Relaxed structures from a DFT study of an adlayer of N(CH3)3 on Al/Sc-terminated Al3Sc(111)

They can include metastable forms and reference structures, such as a clean host or a free molecule. Learned potentials proposed many of the starting structures, and made any amorphous part.

A slab (Al48C3H9NSc16), relaxed in rev-vdW-DF2 with the first 32 atoms held:
77
Lattice="11.5808 0 0 -5.7904 10.0292 0 0 0 25" pbc="T T F"
Sc 0 0 6
Al 2.895 0 6
Sc 5.79 0 6
Al 8.686 0 6
Al -1.448 2.507 6
Al 1.448 2.507 6
Al 4.343 2.507 6
Al 7.238 2.507 6
Sc -2.895 5.015 6
Al 0 5.015 6
Sc 2.895 5.015 6
Al 5.79 5.015 6
Al -4.343 7.522 6
Al -1.448 7.522 6
Al 1.448 7.522 6
Al 4.343 7.522 6
Al 1.448 0.836 8.364
Al 4.343 0.836 8.364
Al 7.238 0.836 8.364
Al 10.133 0.836 8.364
Sc 0 3.343 8.364
Al 2.895 3.343 8.364
Sc 5.79 3.343 8.364
Al 8.686 3.343 8.364
Al -1.448 5.85 8.364
Al 1.448 5.85 8.364
Al 4.343 5.85 8.364
Al 7.238 5.85 8.364
Sc -2.895 8.358 8.364
Al 0 8.358 8.364
Sc 2.895 8.358 8.364
Al 5.79 8.358 8.364
Sc 2.89 1.674 10.714
Sc 8.683 1.667 10.705
Sc 0.002 6.692 10.705
Sc 5.782 6.69 10.706
Al -0.004 1.716 10.774
Al 5.786 1.708 10.766
Al -1.453 4.181 10.804
Al 1.415 4.163 10.766
Al 4.37 4.162 10.768
Al 7.231 4.178 10.809
Al -2.896 6.692 10.809
Al 2.893 6.722 10.766
Al -4.321 9.182 10.76
Al -1.488 9.174 10.773
Al 1.471 9.18 10.761
Al 4.31 9.178 10.766
Sc 11.578 0.002 13.054
Sc 2.894 5.016 13.054
Sc 0 10.028 13.051
Al -1.414 2.503 13.191
Al 4.355 2.518 13.248
Al 7.197 2.487 13.171
Al 0.027 4.982 13.157
Al 5.754 4.982 13.19
Al 1.464 7.541 13.246
Al -4.333 7.577 13.156
Al -1.451 7.559 13.204
Al -2.9 10.013 13.249
Al 2.886 10.006 13.245
Al 1.439 2.513 13.263
Sc 8.683 5.015 13.35
Al 4.331 7.528 13.263
N 8.682 5.012 15.853
H 8.624 2.899 16.034
H 7.027 3.698 16.037
H -0.931 4.237 16.033
H -1.039 6.02 16.029
H 6.881 6.121 16.023
H -3.208 7.104 16.03
C 8.065 3.777 16.387
C -1.518 5.098 16.383
C 7.919 6.167 16.38
H 8.076 3.792 17.495
H -1.534 5.099 17.491
H 7.922 6.153 17.488

A slab (Al48C3H9NSc16), relaxed in rev-vdW-DF2 with the first 32 atoms held:
77
Lattice="11.5808 0 0 -5.7904 10.0292 0 0 0 25" pbc="T T F"
Sc 0 0 6
Al 2.895 0 6
Sc 5.79 0 6
Al 8.686 0 6
Al -1.448 2.507 6
Al 1.448 2.507 6
Al 4.343 2.507 6
Al 7.238 2.507 6
Sc -2.895 5.015 6
Al 0 5.015 6
Sc 2.895 5.015 6
Al 5.79 5.015 6
Al -4.343 7.522 6
Al -1.448 7.522 6
Al 1.448 7.522 6
Al 4.343 7.522 6
Al 1.448 0.836 8.364
Al 4.343 0.836 8.364
Al 7.238 0.836 8.364
Al 10.133 0.836 8.364
Sc 0 3.343 8.364
Al 2.895 3.343 8.364
Sc 5.79 3.343 8.364
Al 8.686 3.343 8.364
Al -1.448 5.85 8.364
Al 1.448 5.85 8.364
Al 4.343 5.85 8.364
Al 7.238 5.85 8.364
Sc -2.895 8.358 8.364
Al 0 8.358 8.364
Sc 2.895 8.358 8.364
Al 5.79 8.358 8.364
Sc 2.897 1.678 10.704
Sc 8.677 1.676 10.705
Sc -0.005 6.689 10.715
Sc 5.788 6.681 10.704
Al -0.001 1.677 10.81
Al 5.788 1.708 10.766
Al -1.426 4.168 10.76
Al 1.408 4.16 10.774
Al 4.366 4.165 10.76
Al 7.205 4.163 10.766
Al -2.899 6.73 10.774
Al 2.891 6.723 10.766
Al -4.348 9.195 10.805
Al -1.481 9.178 10.766
Al 1.475 9.177 10.768
Al 4.336 9.193 10.81
Sc 5.789 0.001 13.054
Sc 2.895 5.013 13.051
Sc 8.683 5.017 13.054
Al 1.446 2.543 13.205
Al 4.359 2.527 13.245
Al -1.439 2.562 13.156
Al -0.005 4.998 13.249
Al 5.781 4.991 13.244
Al -4.312 7.518 13.192
Al 1.46 7.534 13.249
Al 4.303 7.502 13.171
Al -2.869 9.998 13.158
Al 2.859 9.999 13.19
Al 7.225 2.514 13.262
Al -1.458 7.529 13.263
Sc 11.578 0.001 13.352
N 11.572 0.002 15.855
H 1.925 0.855 16.035
H 9.867 1.252 16.026
H -0.148 2.112 16.03
H 5.552 7.929 16.039
H 4.024 8.855 16.035
H -3.901 9.098 16.033
C -0.675 1.214 16.382
C 5.064 8.85 16.388
C -4.417 10.002 16.386
H -0.672 1.202 17.49
H 5.073 8.866 17.496
H -4.433 10.002 17.494

A slab (Al48C3H9NSc16), relaxed in rev-vdW-DF2 with the first 32 atoms held:
77
Lattice="11.5808 0 0 -5.7904 10.0292 0 0 0 25" pbc="T T F"
Sc 0 0 6
Al 2.895 0 6
Sc 5.79 0 6
Al 8.686 0 6
Al -1.448 2.507 6
Al 1.448 2.507 6
Al 4.343 2.507 6
Al 7.238 2.507 6
Sc -2.895 5.015 6
Al 0 5.015 6
Sc 2.895 5.015 6
Al 5.79 5.015 6
Al -4.343 7.522 6
Al -1.448 7.522 6
Al 1.448 7.522 6
Al 4.343 7.522 6
Al 1.448 0.836 8.364
Al 4.343 0.836 8.364
Al 7.238 0.836 8.364
Al 10.133 0.836 8.364
Sc 0 3.343 8.364
Al 2.895 3.343 8.364
Sc 5.79 3.343 8.364
Al 8.686 3.343 8.364
Al -1.448 5.85 8.364
Al 1.448 5.85 8.364
Al 4.343 5.85 8.364
Al 7.238 5.85 8.364
Sc -2.895 8.358 8.364
Al 0 8.358 8.364
Sc 2.895 8.358 8.364
Al 5.79 8.358 8.364
Sc 2.897 1.678 10.704
Sc 8.677 1.675 10.705
Sc -0.005 6.689 10.715
Sc 5.788 6.681 10.704
Al -0.001 1.677 10.81
Al 5.788 1.708 10.766
Al -1.426 4.168 10.76
Al 1.408 4.16 10.774
Al 4.366 4.165 10.76
Al 7.205 4.163 10.766
Al -2.899 6.73 10.775
Al 2.891 6.723 10.766
Al -4.348 9.195 10.805
Al -1.481 9.178 10.766
Al 1.475 9.177 10.768
Al 4.336 9.193 10.81
Sc 5.789 0.001 13.054
Sc 2.895 5.013 13.051
Sc 8.683 5.017 13.054
Al 1.446 2.544 13.204
Al 4.359 2.527 13.245
Al -1.439 2.562 13.156
Al -0.005 4.998 13.249
Al 5.781 4.991 13.244
Al -4.312 7.518 13.192
Al 1.46 7.534 13.248
Al 4.303 7.502 13.171
Al -2.869 9.998 13.158
Al 2.859 9.999 13.19
Al 7.226 2.514 13.262
Al -1.458 7.529 13.263
Sc 11.578 0.001 13.352
N 11.574 0.002 15.855
H 1.918 0.877 16.033
H 9.855 1.235 16.027
H -0.169 2.111 16.029
H 5.578 7.928 16.04
H 4.04 8.836 16.036
H -3.889 9.12 16.033
C -0.686 1.208 16.381
C 5.08 8.843 16.389
C -4.415 10.018 16.385
H -0.682 1.196 17.49
H 5.088 8.86 17.497
H -4.43 10.019 17.493

A slab (Al48C3H9NSc16), relaxed in rev-vdW-DF2 with the first 32 atoms held:
77
Lattice="11.5808 0 0 -5.7904 10.0292 0 0 0 25" pbc="T T F"
Sc 0 0 6
Al 2.895 0 6
Sc 5.79 0 6
Al 8.686 0 6
Al -1.448 2.507 6
Al 1.448 2.507 6
Al 4.343 2.507 6
Al 7.238 2.507 6
Sc -2.895 5.015 6
Al 0 5.015 6
Sc 2.895 5.015 6
Al 5.79 5.015 6
Al -4.343 7.522 6
Al -1.448 7.522 6
Al 1.448 7.522 6
Al 4.343 7.522 6
Al 1.448 0.836 8.364
Al 4.343 0.836 8.364
Al 7.238 0.836 8.364
Al 10.133 0.836 8.364
Sc 0 3.343 8.364
Al 2.895 3.343 8.364
Sc 5.79 3.343 8.364
Al 8.686 3.343 8.364
Al -1.448 5.85 8.364
Al 1.448 5.85 8.364
Al 4.343 5.85 8.364
Al 7.238 5.85 8.364
Sc -2.895 8.358 8.364
Al 0 8.358 8.364
Sc 2.895 8.358 8.364
Al 5.79 8.358 8.364
Sc 2.897 1.678 10.705
Sc 8.677 1.676 10.706
Sc -0.005 6.689 10.715
Sc 5.788 6.681 10.705
Al -0.001 1.678 10.809
Al 5.787 1.708 10.766
Al -1.426 4.168 10.76
Al 1.408 4.16 10.774
Al 4.366 4.166 10.761
Al 7.205 4.163 10.766
Al -2.899 6.731 10.775
Al 2.891 6.723 10.766
Al -4.348 9.195 10.804
Al -1.481 9.178 10.766
Al 1.475 9.177 10.768
Al 4.336 9.193 10.81
Sc 5.789 0.002 13.054
Sc 2.895 5.014 13.051
Sc 8.682 5.017 13.054
Al 1.445 2.545 13.204
Al 4.359 2.527 13.246
Al -1.438 2.563 13.156
Al -0.006 4.999 13.249
Al 5.781 4.991 13.245
Al -4.311 7.518 13.192
Al 1.459 7.534 13.248
Al 4.302 7.502 13.171
Al -2.869 9.998 13.158
Al 2.858 9.998 13.19
Al 7.226 2.514 13.262
Al -1.458 7.529 13.263
Sc 11.577 0.002 13.351
N 11.572 0.005 15.855
H 1.887 0.942 16.032
H 9.814 1.182 16.023
H -0.239 2.107 16.03
H 5.643 7.925 16.039
H 4.077 8.784 16.038
H -3.863 9.185 16.036
C 1.373 0.038 16.386
C 10.853 1.188 16.381
C 5.117 8.824 16.389
H 1.357 0.04 17.494
H 10.855 1.176 17.489
H 5.126 8.841 17.497

A slab (Al48C6H18N2Sc16), relaxed in rev-vdW-DF2 with the first 32 atoms held:
90
Lattice="11.5808 0 0 -5.7904 10.0292 0 0 0 25" pbc="T T F"
Sc 0 0 6
Al 2.895 0 6
Sc 5.79 0 6
Al 8.686 0 6
Al -1.448 2.507 6
Al 1.448 2.507 6
Al 4.343 2.507 6
Al 7.238 2.507 6
Sc -2.895 5.015 6
Al 0 5.015 6
Sc 2.895 5.015 6
Al 5.79 5.015 6
Al -4.343 7.522 6
Al -1.448 7.522 6
Al 1.448 7.522 6
Al 4.343 7.522 6
Al 1.448 0.836 8.364
Al 4.343 0.836 8.364
Al 7.238 0.836 8.364
Al 10.133 0.836 8.364
Sc 0 3.343 8.364
Al 2.895 3.343 8.364
Sc 5.79 3.343 8.364
Al 8.686 3.343 8.364
Al -1.448 5.85 8.364
Al 1.448 5.85 8.364
Al 4.343 5.85 8.364
Al 7.238 5.85 8.364
Sc -2.895 8.358 8.364
Al 0 8.358 8.364
Sc 2.895 8.358 8.364
Al 5.79 8.358 8.364
Sc 2.895 1.679 10.699
Sc 8.678 1.67 10.69
Sc 0 6.693 10.699
Sc 5.782 6.684 10.69
Al -0.002 1.687 10.811
Al 5.786 1.708 10.761
Al -1.45 4.18 10.796
Al 1.407 4.159 10.77
Al 4.373 4.161 10.766
Al 7.229 4.178 10.802
Al -2.897 6.701 10.811
Al 2.891 6.723 10.761
Al -4.345 9.195 10.796
Al -1.488 9.173 10.77
Al 1.478 9.175 10.765
Al 4.334 9.193 10.801
Sc 2.895 5.013 13.05
Sc 0 10.028 13.05
Al -1.43 2.532 13.132
Al -4.325 7.547 13.132
Al 1.448 2.535 13.219
Al 7.2 2.487 13.171
Al 0.023 4.994 13.164
Al 5.757 4.989 13.203
Al -1.447 7.55 13.219
Al 4.305 7.502 13.171
Al -2.872 10.008 13.164
Al 2.862 10.003 13.202
Sc 11.578 -0.001 13.326
Al 4.352 2.52 13.255
Sc 8.682 5.014 13.326
Al 1.457 7.535 13.255
N 8.691 4.989 15.875
N 5.796 10.004 15.874
H 8.531 2.882 15.995
H -0.938 4.175 15.998
H 5.641 7.896 15.993
H -3.832 9.194 15.999
H 1.881 0.941 16.064
H 9.825 1.12 16.061
H -0.238 2.064 16.059
H 6.981 3.754 16.061
H -1.012 5.952 16.064
H 6.932 6.138 16.063
H -3.129 7.079 16.058
H 4.089 8.764 16.061
C 1.389 0.015 16.393
C 10.864 1.141 16.415
C 8.029 3.773 16.39
C -1.506 5.027 16.392
C 7.972 6.158 16.415
C 5.137 8.786 16.39
H 10.875 1.127 17.524
H 8.065 3.755 17.499
H -1.508 4.986 17.501
H 7.983 6.144 17.525
H 5.173 8.768 17.498
H -4.404 10.005 17.502

A slab (Al48C6H18N2Sc16), relaxed in rev-vdW-DF2 with the first 32 atoms held:
90
Lattice="11.5808 0 0 -5.7904 10.0292 0 0 0 25" pbc="T T F"
Sc 0 0 6
Al 2.895 0 6
Sc 5.79 0 6
Al 8.686 0 6
Al -1.448 2.507 6
Al 1.448 2.507 6
Al 4.343 2.507 6
Al 7.238 2.507 6
Sc -2.895 5.015 6
Al 0 5.015 6
Sc 2.895 5.015 6
Al 5.79 5.015 6
Al -4.343 7.522 6
Al -1.448 7.522 6
Al 1.448 7.522 6
Al 4.343 7.522 6
Al 1.448 0.836 8.364
Al 4.343 0.836 8.364
Al 7.238 0.836 8.364
Al 10.133 0.836 8.364
Sc 0 3.343 8.364
Al 2.895 3.343 8.364
Sc 5.79 3.343 8.364
Al 8.686 3.343 8.364
Al -1.448 5.85 8.364
Al 1.448 5.85 8.364
Al 4.343 5.85 8.364
Al 7.238 5.85 8.364
Sc -2.895 8.358 8.364
Al 0 8.358 8.364
Sc 2.895 8.358 8.364
Al 5.79 8.358 8.364
Sc 2.892 1.668 10.699
Sc 8.682 1.668 10.698
Sc -0.002 6.694 10.69
Sc 5.788 6.694 10.69
Al -0.004 1.717 10.771
Al 5.786 1.717 10.77
Al -1.445 4.176 10.805
Al 1.439 4.177 10.803
Al 4.345 4.176 10.805
Al 7.23 4.177 10.802
Al -2.894 6.694 10.802
Al 2.896 6.695 10.801
Al -4.318 9.181 10.756
Al -1.487 9.173 10.771
Al 1.473 9.182 10.755
Al 4.304 9.174 10.77
Sc 0.001 0.002 13.05
Sc 5.79 0.001 13.049
Al -0.003 4.985 13.132
Al 5.788 4.984 13.131
Al -1.424 2.5 13.203
Al 1.419 2.491 13.18
Al 4.365 2.502 13.206
Al 7.209 2.489 13.176
Al -4.332 7.575 13.16
Al -1.445 7.551 13.219
Al 1.458 7.578 13.156
Al 4.346 7.554 13.214
Sc -2.897 5.016 13.327
Sc 2.894 5.02 13.326
Al -2.9 10.016 13.254
Al 2.89 10.017 13.255
N 2.889 5.044 15.874
N 8.675 5.003 15.876
H 1.257 3.701 16.023
H 7.012 3.696 16.011
H -0.96 4.198 16.046
H 4.723 6.071 16.05
H 1.101 6.171 15.986
H 6.915 6.172 15.997
H 2.597 7.134 16.049
H 2.862 2.935 16.077
H 8.6 2.894 16.066
H 4.853 4.288 16.051
H -1.049 5.983 16.063
H -3.147 7.098 16.064
C 2.28 3.807 16.406
C 8.035 3.777 16.398
C -1.533 5.061 16.411
C 4.26 5.141 16.408
C 2.123 6.201 16.383
C 7.938 6.174 16.392
H 2.257 3.834 17.515
H 8.009 3.799 17.507
H -1.547 5.051 17.521
H 4.247 5.142 17.517
H 2.089 6.184 17.492
H 7.904 6.152 17.501

A slab (Al48C6H18N2Sc16), relaxed in rev-vdW-DF2 with the first 32 atoms held:
90
Lattice="11.5808 0 0 -5.7904 10.0292 0 0 0 25" pbc="T T F"
Sc 0 0 6
Al 2.895 0 6
Sc 5.79 0 6
Al 8.686 0 6
Al -1.448 2.507 6
Al 1.448 2.507 6
Al 4.343 2.507 6
Al 7.238 2.507 6
Sc -2.895 5.015 6
Al 0 5.015 6
Sc 2.895 5.015 6
Al 5.79 5.015 6
Al -4.343 7.522 6
Al -1.448 7.522 6
Al 1.448 7.522 6
Al 4.343 7.522 6
Al 1.448 0.836 8.364
Al 4.343 0.836 8.364
Al 7.238 0.836 8.364
Al 10.133 0.836 8.364
Sc 0 3.343 8.364
Al 2.895 3.343 8.364
Sc 5.79 3.343 8.364
Al 8.686 3.343 8.364
Al -1.448 5.85 8.364
Al 1.448 5.85 8.364
Al 4.343 5.85 8.364
Al 7.238 5.85 8.364
Sc -2.895 8.358 8.364
Al 0 8.358 8.364
Sc 2.895 8.358 8.364
Al 5.79 8.358 8.364
Sc 2.888 1.668 10.702
Sc 8.681 1.667 10.696
Sc -0.002 6.695 10.693
Sc 5.786 6.692 10.688
Al -0.006 1.724 10.778
Al 5.787 1.709 10.762
Al -1.452 4.179 10.805
Al 1.435 4.176 10.807
Al 4.343 4.177 10.797
Al 7.224 4.173 10.809
Al -2.895 6.693 10.803
Al 2.89 6.695 10.8
Al -4.319 9.182 10.755
Al -1.488 9.172 10.771
Al 1.478 9.175 10.764
Al 4.307 9.179 10.761
Sc -0.002 0.006 13.049
Sc 0 10.024 13.049
Al -0.013 4.988 13.132
Al 5.78 4.983 13.135
Al -1.438 2.504 13.212
Al 1.417 2.497 13.216
Al 4.379 2.494 13.156
Al 7.214 2.483 13.184
Al -1.444 7.548 13.22
Al -4.339 7.58 13.152
Al 1.46 7.562 13.204
Al 4.338 7.566 13.173
Sc 2.9 5.014 13.322
Sc 8.669 5.021 13.334
Al -2.902 10.014 13.258
Al 2.888 10.015 13.251
N 3.01 4.98 15.871
N 8.544 5.065 15.884
H 2.824 2.877 16.044
H 4.5 3.475 15.985
H 6.655 4.125 16.006
H 4.908 5.902 15.993
H 7.044 6.561 15.986
H -2.865 7.17 16.047
H 8.046 3.018 16.095
H -1.291 3.892 16.082
H 0.996 4.403 16.063
H -1.027 5.66 16.078
H 1.274 6.168 16.065
H 3.527 7.025 16.066
C 3.495 3.68 16.378
C 7.668 4 16.41
C -1.685 4.856 16.432
C 1.659 5.201 16.417
C 3.895 6.042 16.391
C -3.531 6.364 16.384
H 3.53 3.691 17.487
H 7.633 4.042 17.518
H -1.709 4.862 17.542
H 1.681 5.197 17.526
H 3.925 6.009 17.5
H -3.57 6.359 17.493

A slab (Al48C6H18N2Sc16), relaxed in rev-vdW-DF2 with the first 32 atoms held:
90
Lattice="11.5808 0 0 -5.7904 10.0292 0 0 0 25" pbc="T T F"
Sc 0 0 6
Al 2.895 0 6
Sc 5.79 0 6
Al 8.686 0 6
Al -1.448 2.507 6
Al 1.448 2.507 6
Al 4.343 2.507 6
Al 7.238 2.507 6
Sc -2.895 5.015 6
Al 0 5.015 6
Sc 2.895 5.015 6
Al 5.79 5.015 6
Al -4.343 7.522 6
Al -1.448 7.522 6
Al 1.448 7.522 6
Al 4.343 7.522 6
Al 1.448 0.836 8.364
Al 4.343 0.836 8.364
Al 7.238 0.836 8.364
Al 10.133 0.836 8.364
Sc 0 3.343 8.364
Al 2.895 3.343 8.364
Sc 5.79 3.343 8.364
Al 8.686 3.343 8.364
Al -1.448 5.85 8.364
Al 1.448 5.85 8.364
Al 4.343 5.85 8.364
Al 7.238 5.85 8.364
Sc -2.895 8.358 8.364
Al 0 8.358 8.364
Sc 2.895 8.358 8.364
Al 5.79 8.358 8.364
Sc 2.888 1.668 10.701
Sc 8.682 1.666 10.695
Sc -0.002 6.695 10.692
Sc 5.787 6.692 10.687
Al -0.006 1.724 10.778
Al 5.788 1.709 10.761
Al -1.451 4.179 10.805
Al 1.436 4.176 10.808
Al 4.344 4.177 10.798
Al 7.225 4.173 10.809
Al -2.894 6.692 10.803
Al 2.891 6.694 10.801
Al -4.319 9.182 10.755
Al -1.488 9.172 10.771
Al 1.478 9.175 10.764
Al 4.308 9.178 10.761
Sc -0.002 0.005 13.049
Sc 0.001 10.024 13.049
Al -0.012 4.988 13.131
Al 5.781 4.984 13.136
Al -1.437 2.503 13.212
Al 1.418 2.496 13.217
Al 4.38 2.493 13.156
Al 7.214 2.482 13.182
Al -1.443 7.548 13.22
Al -4.339 7.579 13.151
Al 1.459 7.561 13.205
Al 4.339 7.565 13.173
Sc 2.902 5.012 13.324
Sc 8.67 5.021 13.334
Al -2.902 10.014 13.257
Al 2.888 10.015 13.25
N 3.018 4.974 15.871
N 8.552 5.064 15.88
H 2.881 2.866 16.043
H 4.541 3.504 15.986
H 6.682 4.085 16.005
H 4.896 5.936 15.993
H 7.018 6.524 15.986
H -2.907 7.173 16.045
H 8.096 3.006 16.086
H -1.259 3.928 16.076
H 1.015 4.354 16.062
H -1.032 5.702 16.073
H 1.258 6.125 16.066
H 3.491 7.03 16.065
C 3.532 3.684 16.379
C 7.699 3.979 16.405
C -1.672 4.884 16.427
C 1.663 5.166 16.417
C 3.879 6.055 16.391
C -3.553 6.352 16.382
H 3.567 3.694 17.488
H 7.666 4.016 17.514
H -1.694 4.889 17.537
H 1.684 5.161 17.527
H 3.912 6.024 17.499
H -3.592 6.345 17.491

A slab (Al48C9H27N3Sc16), relaxed in rev-vdW-DF2 with the first 32 atoms held:
103
Lattice="11.5808 0 0 -5.7904 10.0292 0 0 0 25" pbc="T T F"
Sc 0 0 6
Al 2.895 0 6
Sc 5.79 0 6
Al 8.686 0 6
Al -1.448 2.507 6
Al 1.448 2.507 6
Al 4.343 2.507 6
Al 7.238 2.507 6
Sc -2.895 5.015 6
Al 0 5.015 6
Sc 2.895 5.015 6
Al 5.79 5.015 6
Al -4.343 7.522 6
Al -1.448 7.522 6
Al 1.448 7.522 6
Al 4.343 7.522 6
Al 1.448 0.836 8.364
Al 4.343 0.836 8.364
Al 7.238 0.836 8.364
Al 10.133 0.836 8.364
Sc 0 3.343 8.364
Al 2.895 3.343 8.364
Sc 5.79 3.343 8.364
Al 8.686 3.343 8.364
Al -1.448 5.85 8.364
Al 1.448 5.85 8.364
Al 4.343 5.85 8.364
Al 7.238 5.85 8.364
Sc -2.895 8.358 8.364
Al 0 8.358 8.364
Sc 2.895 8.358 8.364
Al 5.79 8.358 8.364
Sc 2.891 1.678 10.685
Sc 8.683 1.672 10.671
Sc 0 6.685 10.682
Sc 5.781 6.683 10.683
Al -0.001 1.688 10.807
Al 5.79 1.679 10.795
Al -1.448 4.177 10.79
Al 1.407 4.156 10.766
Al 4.375 4.16 10.761
Al 7.222 4.171 10.806
Al -2.899 6.702 10.807
Al 2.89 6.73 10.766
Al -4.338 9.189 10.802
Al -1.464 9.185 10.807
Al 1.453 9.187 10.8
Al 4.333 9.19 10.796
Sc 2.894 5.012 13.048
Al -1.435 2.529 13.136
Al 7.223 2.503 13.149
Al -4.335 7.535 13.144
Al -2.897 10.009 13.145
Al 2.891 10.003 13.136
Al 1.453 2.526 13.235
Al 4.346 2.548 13.164
Al 0.022 4.991 13.159
Al 5.765 4.997 13.219
Al -1.46 7.519 13.155
Al 1.463 7.514 13.216
Al 4.313 7.499 13.171
Sc 8.686 5.009 13.307
Sc -0.001 10.026 13.307
Sc 5.786 10.025 13.313
N -2.868 4.989 15.896
N -0.009 10.028 15.898
N 5.775 9.985 15.896
H 7.738 0.777 16.028
H 4.106 1.281 16.037
H 9.917 1.265 16.027
H 5.676 2.106 16.021
H 8.407 2.906 16.026
H -0.99 4.025 16.005
H -0.918 5.797 16.031
H -2.973 7.086 16.032
H 5.5 7.892 16.031
H 4.001 8.84 16.012
H -1.77 8.884 16.031
H -3.937 9.027 16.024
H 1.916 0.777 16.101
H -0.066 2.051 16.105
H 6.926 3.893 16.102
H 7.036 6.249 16.1
H -0.258 7.944 16.096
H 1.835 9.029 16.093
C -0.646 1.175 16.428
C 5.14 1.228 16.401
C 7.973 3.831 16.426
C -1.48 4.926 16.393
C -3.497 6.208 16.428
C 5.029 8.814 16.395
C -0.747 8.87 16.427
C -4.433 9.918 16.426
C 1.365 9.965 16.424
H 10.895 1.146 17.538
H 5.143 1.242 17.512
H 8.016 3.813 17.536
H -1.464 4.911 17.503
H -3.457 6.22 17.538
H 5.012 8.808 17.506
H -0.777 8.896 17.537
H -4.441 9.872 17.536
H 1.362 10.004 17.535

A slab (Al48C9H27N3Sc16), relaxed in rev-vdW-DF2 with the first 32 atoms held:
103
Lattice="11.5808 0 0 -5.7904 10.0292 0 0 0 25" pbc="T T F"
Sc 0 0 6
Al 2.895 0 6
Sc 5.79 0 6
Al 8.686 0 6
Al -1.448 2.507 6
Al 1.448 2.507 6
Al 4.343 2.507 6
Al 7.238 2.507 6
Sc -2.895 5.015 6
Al 0 5.015 6
Sc 2.895 5.015 6
Al 5.79 5.015 6
Al -4.343 7.522 6
Al -1.448 7.522 6
Al 1.448 7.522 6
Al 4.343 7.522 6
Al 1.448 0.836 8.364
Al 4.343 0.836 8.364
Al 7.238 0.836 8.364
Al 10.133 0.836 8.364
Sc 0 3.343 8.364
Al 2.895 3.343 8.364
Sc 5.79 3.343 8.364
Al 8.686 3.343 8.364
Al -1.448 5.85 8.364
Al 1.448 5.85 8.364
Al 4.343 5.85 8.364
Al 7.238 5.85 8.364
Sc -2.895 8.358 8.364
Al 0 8.358 8.364
Sc 2.895 8.358 8.364
Al 5.79 8.358 8.364
Sc 2.89 1.68 10.684
Sc 8.682 1.673 10.672
Sc 0 6.687 10.682
Sc 5.78 6.684 10.683
Al -0.002 1.689 10.808
Al 5.79 1.682 10.795
Al -1.449 4.178 10.789
Al 1.406 4.158 10.765
Al 4.374 4.163 10.76
Al 7.221 4.173 10.807
Al -2.899 6.704 10.807
Al 2.888 6.732 10.766
Al -4.339 9.191 10.802
Al -1.465 9.187 10.807
Al 1.451 9.189 10.801
Al 4.331 9.192 10.796
Sc 2.893 5.016 13.047
Al -1.437 2.533 13.136
Al -4.337 7.539 13.144
Al -2.902 10.013 13.145
Al 2.887 10.006 13.137
Al 1.452 2.528 13.235
Al 7.223 2.509 13.151
Al 4.345 2.554 13.157
Al 0.022 4.994 13.157
Al 5.764 5.001 13.22
Al -1.459 7.525 13.156
Al 1.46 7.519 13.221
Al 4.311 7.502 13.17
Sc 5.785 0.005 13.308
Sc 11.573 -0.001 13.314
Sc -2.894 5.015 13.307
N 5.755 0.05 15.898
N -2.85 5.014 15.897
N 5.751 9.988 15.897
H 7.709 0.83 16.031
H 4.081 1.336 16.014
H 9.889 1.262 16.021
H 5.653 2.158 16.004
H 8.43 2.932 16.035
H -0.971 4.052 16.006
H -0.9 5.825 16.02
H -2.957 7.111 16.026
H 5.478 7.894 16.029
H 3.978 8.842 16.009
H -1.798 8.939 16.032
H -3.959 9.034 16.032
H 1.89 0.784 16.108
H -0.097 2.054 16.105
H 6.946 3.916 16.111
H 7.053 6.274 16.103
H -0.288 7.997 16.114
H 1.808 9.082 16.11
C -0.675 1.177 16.426
C 5.112 1.284 16.386
C 7.995 3.857 16.433
C -1.46 4.956 16.389
C -3.479 6.235 16.427
C 5.005 8.816 16.393
C -0.778 8.926 16.434
C -4.459 9.924 16.431
C 1.336 10.021 16.432
H 7.119 0.04 17.542
H 10.863 1.148 17.536
H 5.106 1.306 17.497
H 8.04 3.842 17.543
H -1.441 4.947 17.5
H -3.434 6.251 17.537
H 4.987 8.808 17.504
H -0.815 8.963 17.544
H -4.47 9.878 17.541
